Relaxed surfaces of Ti4N3O3Ra (I4/mmm)

Miller indices refer to the conventional cell with roughly a = 4.2 Å, c = 30.3 Å. A slab's termination, or an adsorbate's site, needn't be the most stable one. Unless it was free, the lattice is the bulk crystal's, which may come from another functional.

A (001) slab (6 N, 6 O, 2 Ra and 8 Ti atoms, net moment 0.5 μB), relaxed in r2SCAN:
22
Lattice="4.1575 0 0 0 4.1575 0 0 0 28.3192" pbc="T T F"
O 0 0 7.992
Ra 2.079 2.079 8.06
Ti 0 0 9.857
O 2.079 0 9.942
O 0 2.079 9.942
N 0 0 11.99
Ti 2.079 0 11.994
Ti 0 2.079 11.994
N 2.079 2.079 12.093
Ti 0 0 14.16
N 2.079 0 14.16
N 0 2.079 14.16
Ti 2.079 2.079 14.16
N 2.079 2.079 16.226
N 0 0 16.329
Ti 2.079 0 16.326
Ti 0 2.079 16.326
O 2.079 0 18.378
O 0 2.079 18.378
Ti 0 0 18.463
O 0 0 20.327
Ra 2.079 2.079 20.259
